Relaxed surfaces of SbAs (Pbam)

Miller indices refer to the conventional cell with roughly a = 11.6 Å, b = 4.7 Å, c = 4.0 Å. A slab's termination, or an adsorbate's site, needn't be the most stable one. Unless it was free, the lattice is the bulk crystal's, which may come from another functional.

A (100) slab (4 As and 4 Sb atoms), relaxed in r2SCAN+rVV10:
8
Lattice="3.9829 0 0 0 4.6742 0 0 0 22.9822" pbc="T T F"
Sb 0 4.315 7.134
As 1.991 2.527 7.361
As 1.991 2.149 9.775
Sb 0 0.357 9.923
Sb 0 2.694 13.059
As 1.991 4.486 13.208
As 1.991 0.19 15.621
Sb 0 1.978 15.848

A (110) slab (12 As and 12 Sb atoms), relaxed in r2SCAN+rVV10:
24
Lattice="3.9829 0 0 0 12.6929 0 0 0 27.6745" pbc="T T F"
Sb 0 7.313 7.432
Sb 0 10.211 7.72
As 1.991 0.233 9.118
As 1.991 7.094 9.211
As 1.991 10.474 9.528
As 1.991 4.719 9.821
Sb 0 1.084 10.718
Sb 0 4.997 11.628
Sb 0 7.939 11.554
Sb 0 11.536 12.521
As 1.991 8.306 13.321
As 1.991 2.053 13.552
As 1.991 12.361 14.122
As 1.991 6.108 14.354
Sb 0 2.879 15.154
Sb 0 9.417 16.046
Sb 0 6.475 16.121
Sb 0 0.637 16.956
As 1.991 9.695 17.853
As 1.991 3.94 18.147
As 1.991 7.32 18.463
As 1.991 1.488 18.557
Sb 0 4.204 19.955
Sb 0 7.101 20.243

A (010) slab (12 As and 12 Sb atoms), relaxed in r2SCAN+rVV10:
24
Lattice="3.9829 0 0 0 11.8009 0 0 0 29.9143" pbc="T T F"
Sb 0 9.711 7.953
Sb 0 7.042 9.115
As 1.991 1.113 9.359
As 1.991 10.474 9.571
As 1.991 7.362 10.909
Sb 0 1.441 11.154
As 1.991 4.911 11.323
Sb 0 10.465 12.076
Sb 0 4.665 13.12
As 1.991 10.737 13.859
Sb 0 7.428 13.979
As 1.991 1.359 14.139
As 1.991 7.259 15.775
Sb 0 1.528 15.936
As 1.991 4.837 16.056
Sb 0 10.566 16.795
Sb 0 4.564 17.838
As 1.991 10.812 18.591
Sb 0 7.342 18.76
As 1.991 1.462 19.005
As 1.991 4.574 20.343
As 1.991 7.013 20.555
Sb 0 1.141 20.8
Sb 0 3.811 21.962
